Relaxed surfaces of AsTh2Te2 (P-3m1)

Miller indices refer to the conventional cell with roughly a = 4.3 Å, c = 10.6 Å. A slab's termination, or an adsorbate's site, needn't be the most stable one. Unless it was free, the lattice is the bulk crystal's, which may come from another functional.

A (0001) slab (1 As, 2 Te and 2 Th atoms), relaxed in r2SCAN+rVV10:
5
Lattice="4.3366 0 0 -2.1683 3.7556 0 0 0 22.7856" pbc="T T F"
Te 0 2.504 7.81
Th 2.168 1.252 9.671
As 0 0 11.393
Th 0 2.504 13.115
Te 2.168 1.252 14.976
